Relaxed structures from a DFT study of an O vacancy near the interface of SiO2 on Si(001) (model 2)

They can include metastable forms and reference structures, such as a clean host or a free molecule. Learned potentials proposed many of the starting structures, and made any amorphous part.

A reaction's end (H7O83Si167, charge +1), relaxed in r2SCAN:
257
Lattice="12.1738 0 0 0 12.1738 0 0.0833 -0.0539 29.9199" pbc="T T T"
H 12.117 8.182 0.054
Si 9.065 6.953 0.213
Si 7.03 10.752 0.54
Si 4.104 5.247 0.662
O 7.847 7.938 0.66
Si 0.932 0.414 0.818
O 8.597 5.58 0.931
H 3.524 1.231 1.111
Si 10.061 3.013 1.092
O 3.852 6.797 1.053
Si 11.161 7.758 1.092
O 2.04 11.425 1.138
Si 4.909 1.76 1.215
Si 0.025 4.099 1.216
Si 10.907 11.648 1.257
Si 7.312 8.845 1.938
O 2.979 9.099 1.881
Si 6.144 0.055 2.21
Si 8.729 4.591 2.23
Si 1.13 2.337 2.298
Si 4.733 3.758 2.366
Si 3.533 7.649 2.409
Si 2.508 10.565 2.448
Si 9.916 1.153 2.481
Si 12.051 6.069 2.461
Si 10.988 9.658 2.463
Si 6.733 4.269 3.532
Si 5.582 7.998 3.501
Si 7.925 0.661 3.634
Si 9.027 9.187 3.618
Si 4.349 11.495 3.61
Si 2.954 3.004 3.678
Si 1.791 6.675 3.702
Si 10.269 5.457 3.819
Si 0.631 10.223 3.824
Si 11.642 1.812 3.874
Si 6.123 6.123 4.892
Si 3.672 1.16 4.973
Si 7.301 2.474 4.99
Si 2.385 4.836 5.048
Si 9.632 7.348 5.041
Si 4.932 9.71 5.011
Si 8.485 10.991 5.016
Si 0.042 12.104 5.127
Si 10.964 3.654 5.157
Si 1.215 8.428 5.164
Si 4.285 5.474 6.304
Si 1.889 0.559 6.415
Si 5.48 1.823 6.35
Si 9.104 3.03 6.425
Si 7.849 6.699 6.401
Si 11.494 7.884 6.428
Si 3.096 9.089 6.399
Si 6.697 10.354 6.402
Si 10.329 11.536 6.401
Si 0.611 4.267 6.482
Si 6.086 0.003 7.739
Si 4.873 3.654 7.713
Si 3.672 7.265 7.74
Si 9.73 1.188 7.76
Si 1.242 2.393 7.767
Si 8.491 4.869 7.763
Si 12.134 6.085 7.812
Si 7.271 8.525 7.766
Si 10.93 9.723 7.778
Si 2.476 10.914 7.771
Si 7.912 0.576 9.11
Si 11.577 1.772 9.115
Si 3.059 3.03 9.112
Si 6.678 4.243 9.124
Si 1.824 6.708 9.115
Si 5.455 7.908 9.128
Si 9.101 9.113 9.123
Si 0.615 10.325 9.111
Si 4.282 11.559 9.123
Si 10.311 5.455 9.151
Si 3.658 1.195 10.488
Si 7.279 2.382 10.463
Si 10.935 3.592 10.46
Si 2.431 4.868 10.451
Si 6.088 6.093 10.474
Si 9.718 7.309 10.488
Si 1.218 8.526 10.502
Si 4.856 9.74 10.494
Si 8.516 10.937 10.489
Si 12.186 12.125 10.505
Si 9.109 2.953 11.809
Si 0.592 4.243 11.784
Si 4.259 5.476 11.812
Si 7.901 6.723 11.848
Si 11.539 7.93 11.85
Si 6.684 10.352 11.838
Si 1.851 0.553 11.87
Si 5.473 1.782 11.863
Si 3.029 9.166 11.876
Si 10.356 11.493 11.866
Si 1.238 2.43 13.131
Si 8.487 4.816 13.086
Si 12.114 6.061 13.129
Si 9.699 1.125 13.203
Si 4.89 3.651 13.165
Si 3.674 7.313 13.159
Si 7.342 8.589 13.22
Si 10.97 9.71 13.318
Si 2.417 10.933 13.349
Si 6.021 12.112 13.254
Si 11.589 1.787 14.442
Si 1.777 6.723 14.403
Si 3.07 3.023 14.49
Si 6.723 4.262 14.517
Si 10.255 5.433 14.457
Si 5.51 7.949 14.515
Si 7.858 0.495 14.584
Si 9.13 9.155 14.702
Si 4.259 11.475 14.747
Si 0.588 10.329 14.766
Si 2.543 4.952 15.709
Si 7.365 2.423 15.817
Si 10.924 3.587 15.758
Si 6.349 6.191 15.815
Si 3.677 1.274 15.947
Si 9.39 7.106 15.876
Si 12.107 0.127 16.011
Si 1.147 8.343 15.995
Si 4.86 9.558 16.123
Si 8.483 10.972 16.151
O 7.86 6.64 16.444
Si 0.543 4.498 16.924
Si 4.216 6.026 17.037
Si 11.465 7.293 17.144
Si 5.565 1.965 17.203
Si 9.294 2.602 17.152
Si 10.072 0.281 17.259
Si 1.791 0.842 17.308
Si 3.21 8.222 17.301
Si 6.761 9.938 17.538
O 12.107 5.85 17.623
O 5.293 3.304 18.09
O 6.033 0.838 18.265
Si 1.546 2.988 18.35
H 2.186 11.96 18.268
O 9.016 3.42 18.577
O 11.314 8.069 18.555
Si 4.282 4.401 18.706
O 3.024 8.533 18.908
O 2.874 3.604 19.047
Si 6.071 11.588 19.019
O 9.891 10.172 19.168
Si 7.263 8.38 19.36
Si 10.498 11.652 19.407
O 6.252 7.094 19.485
O 8.822 7.856 19.476
Si 10.23 8.657 19.575
O 4.594 11.314 19.635
H 0.543 3.106 19.808
O 12.085 11.65 19.823
O 4.877 4.91 20.115
Si 8.898 3.238 20.181
O 7.134 11.698 20.245
O 7.96 1.981 20.521
Si 2.956 8.318 20.514
H 6.996 9.194 20.569
O 2.38 -0.016 20.741
O 9.709 0.074 20.698
O 10.414 2.924 20.701
Si 5.39 6.346 20.659
O 1.446 7.914 20.93
Si 8.168 0.464 21.045
O 8.306 4.503 20.993
O 4.075 7.239 21
O 10.986 8.717 20.992
Si 3.708 11.238 20.978
Si 11.932 2.829 21.149
Si 0.809 12.095 21.108
O 3.271 9.714 21.248
O 0.307 1.397 21.568
Si 12.21 7.954 21.727
O 11.702 6.424 21.823
O 6.341 5.989 21.925
O 0.127 3.912 22.243
O 4.58 11.725 22.233
Si 7.374 4.79 22.314
O 0.654 11.082 22.321
H 7.956 0.347 22.488
O 6.626 3.412 22.74
Si 12.016 5.341 22.962
O 0.169 8.69 23.169
O 8.273 5.238 23.585
Si 0.066 10.26 23.572
O 4.985 1.588 23.736
O 1.173 5.807 23.711
Si 4.617 0.023 23.777
O 10.718 10.768 23.785
O 10.832 5.295 24.028
Si 6.135 2.648 24.09
O 3.158 11.937 24.423
Si 9.436 4.792 24.63
O 5.726 11.412 24.632
O 9.56 3.176 24.718
O 7.346 1.85 24.826
O 8.217 10.653 24.766
O 5.624 6.362 24.948
O 6.336 8.889 24.946
O 0.975 10.54 24.882
O 3.256 5.223 24.996
Si 9.736 11.104 25.03
O 5.515 3.757 25.071
O 9.684 0.547 25.234
Si 1.675 5.409 25.188
Si 8.847 1.919 25.447
Si 6.741 10.399 25.352
Si 4.761 5.106 25.494
Si 2.406 11.004 25.503
O 0.989 3.979 25.58
Si 6.06 7.611 25.878
O 3.321 9.724 25.877
O 9.214 5.459 26.084
O 1.295 6.62 26.196
O 10.321 10.18 26.216
O 2.932 2.493 26.538
O 7.392 7.253 26.72
O 0.468 1.563 26.805
Si 1.389 2.921 26.755
O 4.863 7.916 26.919
O 2.176 11.777 26.899
O 8.779 2.244 27.023
O 6.687 10.541 26.982
O 4.739 5.166 27.109
H 3.63 2.633 27.188
Si 8.282 6.03 27.282
Si 3.74 9.007 27.28
O 12.029 8.506 27.487
Si 1.103 7.436 27.588
Si 11.14 9.879 27.568
Si 0.911 0.243 27.673
O 7.309 4.818 27.76
O 12.019 11.216 27.839
O 2.435 8.305 27.923
O 5.435 2.92 28.075
O 1.137 3.711 28.124
Si 5.773 4.513 28.151
O 5.515 0.299 28.257
O 4.427 10.061 28.313
Si 5.843 10.872 28.357
O 9.283 0.156 28.488
Si 8.88 1.726 28.537
O 9.158 6.595 28.525
O 0.929 6.288 28.733
O 10.013 9.793 28.754
Si 5.868 1.679 29.039
O 1.267 0.76 29.169
O 7.461 1.828 29.297
Si 1.312 4.791 29.292
O 9.885 2.65 29.4
O 5.491 5.13 29.609
Si 9.395 11.097 29.578
O 2.884 4.712 29.742

A reaction's end (H7O83Si167, charge +1), relaxed in r2SCAN:
257
Lattice="12.1738 0 0 0 12.1738 0 0.0833 -0.0539 29.9199" pbc="T T T"
H 12.116 8.184 0.052
Si 9.071 6.947 0.202
Si 7.031 10.74 0.546
Si 4.115 5.234 0.646
O 7.849 7.922 0.659
Si 0.93 0.405 0.823
O 8.609 5.56 0.899
O 3.845 6.781 1.041
H 3.52 1.228 1.093
Si 10.063 3.002 1.085
Si 11.162 7.753 1.09
O 2.038 11.413 1.132
Si 4.906 1.752 1.208
Si 0.03 4.088 1.21
Si 10.906 11.639 1.262
Si 7.312 8.83 1.939
O 2.976 9.089 1.872
Si 6.139 0.048 2.211
Si 8.731 4.587 2.216
Si 1.13 2.329 2.301
Si 4.735 3.751 2.358
Si 3.531 7.638 2.4
Si 2.506 10.553 2.446
Si 9.912 1.147 2.478
Si 12.053 6.061 2.455
Si 10.985 9.649 2.467
Si 6.734 4.269 3.525
Si 5.576 7.992 3.498
Si 7.92 0.659 3.635
Si 9.022 9.183 3.621
Si 4.342 11.49 3.61
Si 2.955 3.003 3.676
Si 1.789 6.672 3.7
Si 10.266 5.456 3.811
Si 0.629 10.219 3.826
Si 11.636 1.81 3.874
Si 6.118 6.12 4.891
Si 3.667 1.158 4.973
Si 7.296 2.476 4.989
Si 2.381 4.834 5.048
Si 9.628 7.344 5.042
Si 4.926 9.706 5.011
Si 8.478 10.99 5.017
Si 0.036 12.102 5.128
Si 10.957 3.654 5.155
Si 1.21 8.425 5.166
Si 4.279 5.476 6.306
Si 1.881 0.562 6.417
Si 5.473 1.825 6.351
Si 9.097 3.034 6.426
Si 7.842 6.7 6.402
Si 11.487 7.886 6.432
Si 3.089 9.091 6.403
Si 6.689 10.356 6.404
Si 10.32 11.538 6.405
Si 0.603 4.269 6.482
Si 6.077 0.006 7.742
Si 4.865 3.656 7.716
Si 3.665 7.268 7.745
Si 9.719 1.192 7.764
Si 1.233 2.397 7.77
Si 8.483 4.872 7.767
Si 12.126 6.087 7.816
Si 7.263 8.528 7.77
Si 10.92 9.726 7.784
Si 2.466 10.918 7.775
Si 7.899 0.584 9.117
Si 11.565 1.78 9.119
Si 3.048 3.038 9.117
Si 6.668 4.249 9.128
Si 1.815 6.714 9.119
Si 5.446 7.915 9.135
Si 9.089 9.121 9.131
Si 0.603 10.334 9.117
Si 4.271 11.567 9.127
Si 10.302 5.464 9.156
Si 3.645 1.203 10.495
Si 7.263 2.39 10.473
Si 10.923 3.601 10.466
Si 2.42 4.876 10.458
Si 6.078 6.098 10.481
Si 9.709 7.318 10.496
Si 1.207 8.534 10.507
Si 4.843 9.749 10.501
Si 8.5 10.947 10.501
Si 12.171 12.136 10.514
Si 9.094 2.965 11.816
Si 0.579 4.254 11.791
Si 4.247 5.486 11.82
Si 1.836 0.568 11.878
Si 5.455 1.796 11.877
Si 7.891 6.731 11.856
Si 11.53 7.944 11.859
Si 3.016 9.175 11.883
Si 6.663 10.368 11.853
Si 10.339 11.509 11.878
Si 1.225 2.445 13.142
Si 8.476 4.825 13.099
Si 12.104 6.075 13.137
Si 9.682 1.143 13.217
Si 4.865 3.665 13.184
Si 3.66 7.322 13.167
Si 7.326 8.599 13.224
Si 10.963 9.729 13.329
Si 5.994 12.129 13.275
Si 2.399 10.945 13.354
Si 1.771 6.722 14.413
Si 11.574 1.807 14.452
Si 3.044 3.048 14.518
Si 6.705 4.277 14.527
Si 10.247 5.441 14.467
Si 5.497 7.959 14.524
Si 7.833 0.521 14.6
Si 9.117 9.168 14.7
Si 0.577 10.358 14.784
Si 4.22 11.506 14.767
Si 7.321 2.442 15.846
Si 10.931 3.607 15.777
Si 2.488 4.96 15.753
Si 6.327 6.201 15.833
Si 9.372 7.121 15.873
Si 12.113 0.17 16.036
Si 3.607 1.293 15.984
Si 1.143 8.357 15.986
Si 4.847 9.582 16.119
Si 8.48 10.989 16.149
O 7.844 6.656 16.451
Si 0.527 4.486 17.02
Si 9.277 2.626 17.139
Si 4.187 6.027 17.059
Si 11.454 7.311 17.122
Si 5.496 1.978 17.217
Si 10.067 0.301 17.261
Si 3.21 8.234 17.288
Si 1.726 0.974 17.395
Si 6.757 9.968 17.529
O 12.06 5.875 17.642
O 5.149 3.29 18.113
O 5.996 0.868 18.288
H 2.118 12.03 18.287
O 11.312 8.141 18.51
O 9.01 3.47 18.557
Si 1.347 3.057 18.66
Si 4.183 4.414 18.752
O 3.059 8.569 18.899
Si 6.109 11.617 19.029
O 2.771 3.705 19.201
O 9.865 10.2 19.207
Si 7.261 8.401 19.333
O 8.819 7.863 19.437
Si 10.526 11.663 19.402
O 6.258 7.11 19.478
Si 10.217 8.673 19.542
O 4.658 11.28 19.681
O 12.12 11.617 19.813
O 4.891 4.912 20.123
Si 9 3.318 20.162
O 7.206 11.78 20.223
Si 2.981 8.322 20.492
H 7.016 9.214 20.55
O 8.119 2.044 20.575
O 10.576 3.138 20.599
Si 5.406 6.349 20.646
O 9.795 0.11 20.717
Si 12.146 2.837 20.672
O 2.425 -0.023 20.757
O 1.462 7.893 20.874
O 8.381 4.553 21.008
O 4.089 7.243 20.996
O 10.973 8.678 20.966
Si 3.74 11.216 20.996
Si 8.252 0.507 21.051
Si 0.843 12.117 21.074
O 3.258 9.704 21.265
O 0.371 1.47 21.441
Si 0.059 7.96 21.663
O 11.752 6.398 21.768
O 6.366 5.994 21.913
O 0.348 3.881 22.121
Si 7.399 4.798 22.298
O 0.639 11.174 22.34
O 4.605 11.682 22.264
H 8.012 0.361 22.487
H 0.916 3.355 22.711
O 6.654 3.411 22.713
Si 12.045 5.362 22.925
O 0.208 8.705 23.099
Si 0.083 10.269 23.546
O 8.273 5.231 23.601
O 4.992 1.589 23.708
O 1.193 5.751 23.708
Si 4.633 0.02 23.791
O 10.725 10.729 23.788
O 10.842 5.162 23.922
Si 6.152 2.644 24.057
O 3.169 11.951 24.439
Si 9.44 4.752 24.617
O 9.564 3.145 24.732
O 5.739 11.435 24.671
O 7.35 1.838 24.806
O 8.223 10.633 24.765
O 5.623 6.364 24.923
O 6.328 8.895 24.933
O 0.998 10.515 24.861
O 5.525 3.755 25.034
O 3.265 5.212 25.001
Si 9.743 11.077 25.03
O 9.689 0.521 25.232
Si 1.688 5.375 25.206
Si 8.841 1.886 25.449
Si 6.748 10.395 25.362
O 1.019 3.915 25.527
Si 4.783 5.1 25.48
Si 2.42 10.99 25.498
Si 6.074 7.606 25.856
O 3.345 9.713 25.862
O 9.277 5.458 26.062
O 1.263 6.573 26.198
O 10.324 10.157 26.22
O 2.949 2.474 26.554
O 7.424 7.236 26.663
O 0.482 1.54 26.803
Si 1.403 2.893 26.755
O 4.89 7.904 26.915
O 2.176 11.747 26.901
O 8.761 2.212 27.022
O 6.704 10.517 26.991
O 4.768 5.153 27.092
H 3.649 2.621 27.2
Si 8.315 6.026 27.255
Si 3.76 8.993 27.266
O 12.035 8.489 27.482
Si 1.105 7.42 27.59
Si 11.14 9.86 27.574
Si 0.918 0.218 27.679
O 7.336 4.814 27.727
O 12.021 11.196 27.84
O 2.45 8.279 27.885
O 5.466 2.912 28.063
O 1.128 3.74 28.081
Si 5.803 4.505 28.139
O 5.527 0.288 28.249
O 4.434 10.049 28.304
Si 5.852 10.859 28.363
O 9.289 0.135 28.486
Si 8.883 1.703 28.54
O 9.168 6.602 28.506
O 0.944 6.285 28.744
O 10.016 9.774 28.759
Si 5.876 1.666 29.038
O 1.268 0.75 29.169
O 7.469 1.809 29.308
Si 1.323 4.78 29.29
O 9.892 2.635 29.389
O 5.507 5.126 29.591
Si 9.397 11.081 29.585
O 2.901 4.69 29.712

A reaction's end (H7O83Si167, charge +1), relaxed in HSE06:
257
Lattice="12.1738 0 0 0 12.1738 0 0.0833 -0.0539 29.9199" pbc="T T T"
H 12.09 8.158 0.07
Si 9.043 6.941 0.237
Si 7.034 10.745 0.556
Si 4.104 5.249 0.68
O 7.83 7.923 0.693
Si 0.93 0.408 0.843
O 8.59 5.569 0.958
Si 10.054 3.009 1.116
O 3.882 6.796 1.086
Si 11.14 7.747 1.115
H 3.524 1.222 1.164
Si 4.911 1.751 1.243
Si 0.013 4.098 1.238
O 2.041 11.428 1.168
Si 10.91 11.639 1.287
O 2.981 9.097 1.904
Si 7.307 8.843 1.962
Si 6.151 0.047 2.228
Si 1.126 2.337 2.311
Si 8.73 4.586 2.258
Si 4.738 3.755 2.378
Si 3.538 7.65 2.43
Si 9.919 1.147 2.502
Si 12.041 6.065 2.483
Si 10.987 9.648 2.485
Si 2.51 10.56 2.469
Si 5.582 8.003 3.524
Si 6.733 4.265 3.551
Si 9.025 9.186 3.636
Si 4.354 11.491 3.624
Si 7.927 0.657 3.651
Si 2.955 3.001 3.684
Si 1.789 6.673 3.712
Si 10.267 5.454 3.841
Si 0.632 10.216 3.839
Si 11.644 1.812 3.888
Si 6.124 6.122 4.903
Si 3.674 1.159 4.977
Si 7.301 2.471 5.003
Si 4.934 9.712 5.029
Si 8.486 10.99 5.029
Si 2.386 4.832 5.053
Si 9.63 7.348 5.055
Si 0.043 12.101 5.135
Si 10.966 3.65 5.17
Si 1.216 8.424 5.176
Si 4.285 5.472 6.307
Si 1.891 0.557 6.417
Si 5.479 1.82 6.356
Si 9.105 3.027 6.432
Si 7.848 6.697 6.41
Si 11.493 7.882 6.436
Si 3.097 9.087 6.407
Si 6.699 10.354 6.413
Si 10.331 11.533 6.408
Si 0.613 4.265 6.488
Si 6.087 0.003 7.743
Si 4.874 3.652 7.714
Si 3.673 7.262 7.742
Si 9.732 1.185 7.762
Si 1.246 2.391 7.767
Si 8.492 4.866 7.766
Si 12.135 6.083 7.816
Si 7.272 8.523 7.771
Si 10.932 9.721 7.782
Si 2.476 10.913 7.772
Si 7.914 0.574 9.108
Si 11.58 1.769 9.111
Si 3.061 3.029 9.11
Si 6.679 4.241 9.122
Si 10.312 5.453 9.15
Si 1.826 6.707 9.113
Si 5.455 7.907 9.127
Si 9.102 9.111 9.122
Si 0.616 10.324 9.109
Si 4.283 11.559 9.12
Si 2.434 4.867 10.444
Si 3.66 1.194 10.483
Si 7.28 2.379 10.457
Si 10.937 3.59 10.452
Si 6.09 6.091 10.469
Si 9.72 7.307 10.484
Si 1.22 8.525 10.497
Si 4.857 9.74 10.487
Si 8.518 10.936 10.483
Si 12.188 12.124 10.5
Si 9.111 2.948 11.797
Si 0.594 4.242 11.771
Si 4.261 5.475 11.803
Si 7.902 6.722 11.839
Si 11.541 7.93 11.841
Si 6.685 10.353 11.826
Si 1.853 0.551 11.86
Si 5.476 1.779 11.854
Si 3.032 9.167 11.865
Si 10.358 11.492 11.857
Si 1.239 2.43 13.112
Si 8.489 4.811 13.068
Si 12.116 6.059 13.113
Si 3.677 7.315 13.143
Si 9.7 1.122 13.19
Si 4.894 3.65 13.15
Si 7.343 8.592 13.203
Si 6.022 12.11 13.243
Si 10.974 9.711 13.306
Si 2.42 10.931 13.336
Si 11.592 1.786 14.42
Si 10.257 5.426 14.433
Si 1.78 6.726 14.38
Si 3.072 3.022 14.466
Si 6.728 4.257 14.499
Si 5.513 7.951 14.497
Si 7.861 0.492 14.569
Si 9.13 9.157 14.681
Si 4.26 11.472 14.731
Si 0.593 10.329 14.751
Si 10.925 3.582 15.735
Si 2.549 4.955 15.678
Si 7.367 2.417 15.801
Si 6.358 6.193 15.784
Si 9.392 7.105 15.841
Si 3.676 1.276 15.921
Si 12.115 0.131 15.986
Si 1.15 8.339 15.974
Si 4.863 9.556 16.106
Si 8.486 10.971 16.132
O 7.866 6.64 16.411
Si 0.547 4.503 16.884
Si 4.225 6.031 16.996
Si 9.298 2.596 17.13
Si 11.462 7.289 17.112
Si 10.08 0.28 17.227
Si 5.558 1.967 17.179
Si 1.792 0.858 17.285
Si 3.212 8.214 17.275
Si 6.76 9.949 17.521
O 12.101 5.846 17.58
O 5.286 3.313 18.049
O 6.003 0.842 18.25
Si 1.557 3.011 18.317
H 2.185 11.996 18.264
O 11.303 8.043 18.529
O 9.019 3.401 18.56
Si 4.289 4.415 18.671
O 3.021 8.497 18.885
O 2.878 3.628 19.014
Si 6.069 11.597 19.006
O 9.942 10.175 19.124
Si 7.265 8.404 19.352
Si 10.522 11.66 19.376
O 6.262 7.115 19.482
O 8.823 7.89 19.474
Si 10.244 8.661 19.552
O 4.607 11.309 19.643
H 0.557 3.172 19.78
O 12.103 11.686 19.804
O 4.889 4.923 20.076
Si 8.916 3.236 20.165
O 7.147 11.711 20.214
O 7.987 1.981 20.525
Si 2.959 8.299 20.492
Si 5.402 6.348 20.641
H 6.992 9.225 20.553
O 2.393 -0.025 20.737
O 9.72 0.067 20.66
O 10.439 2.938 20.666
O 1.454 7.89 20.919
Si 8.187 0.458 21.023
O 8.322 4.495 20.984
O 4.085 7.233 20.986
O 11.007 8.721 20.962
Si 3.711 11.223 20.976
Si 11.955 2.869 21.117
Si 0.82 12.127 21.092
O 3.263 9.7 21.215
O 0.354 1.447 21.52
Si 12.222 7.968 21.716
O 6.351 5.974 21.902
O 11.693 6.452 21.853
O 0.124 3.944 22.221
O 4.569 11.684 22.247
Si 7.385 4.781 22.3
O 0.623 11.147 22.322
H 7.982 0.317 22.464
O 6.633 3.408 22.729
Si 12.007 5.354 22.974
O 0.192 8.733 23.137
O 8.277 5.225 23.576
Si 0.069 10.293 23.563
O 5.009 1.567 23.707
O 1.159 5.803 23.736
Si 4.631 0.007 23.78
O 10.718 10.769 23.804
O 10.823 5.286 24.037
Si 6.134 2.648 24.075
O 3.182 11.947 24.451
Si 9.427 4.794 24.64
O 5.742 11.4 24.63
O 7.342 1.874 24.835
O 9.555 3.184 24.754
O 8.222 10.634 24.793
O 0.988 10.565 24.865
O 5.478 3.752 25.034
O 3.238 5.238 25.017
O 5.614 6.357 24.953
O 6.336 8.88 24.967
Si 9.735 11.104 25.046
O 9.664 0.547 25.235
Si 1.659 5.414 25.212
Si 6.743 10.388 25.369
Si 8.838 1.922 25.464
Si 4.748 5.101 25.49
Si 2.406 11.018 25.514
O 0.98 3.987 25.615
Si 6.043 7.601 25.89
O 3.303 9.733 25.903
O 9.19 5.474 26.086
O 1.274 6.625 26.214
O 10.328 10.195 26.236
O 2.915 2.487 26.554
O 7.361 7.24 26.747
O 0.455 1.574 26.847
Si 1.38 2.925 26.784
O 4.836 7.906 26.914
O 2.159 11.791 26.904
O 8.772 2.223 27.043
O 6.674 10.541 26.994
O 4.746 5.143 27.102
H 3.612 2.618 27.201
Si 8.263 6.024 27.299
Si 3.728 9.003 27.293
O 12.024 8.514 27.51
Si 1.091 7.439 27.605
Si 11.138 9.886 27.589
Si 0.905 0.247 27.697
O 7.3 4.802 27.771
O 2.425 8.301 27.936
O 12.02 11.218 27.864
O 5.422 2.906 28.097
O 1.15 3.716 28.155
Si 5.766 4.496 28.157
O 5.497 0.283 28.288
O 4.431 10.038 28.331
Si 5.838 10.861 28.375
O 9.289 0.16 28.529
O 9.13 6.584 28.549
Si 8.87 1.721 28.561
O 0.916 6.291 28.749
O 10.014 9.8 28.773
Si 5.854 1.664 29.059
O 1.265 0.748 29.195
O 7.445 1.811 29.307
Si 1.301 4.801 29.318
O 9.858 2.655 29.429
O 5.471 5.12 29.606
Si 9.399 11.096 29.606
O 2.862 4.736 29.792
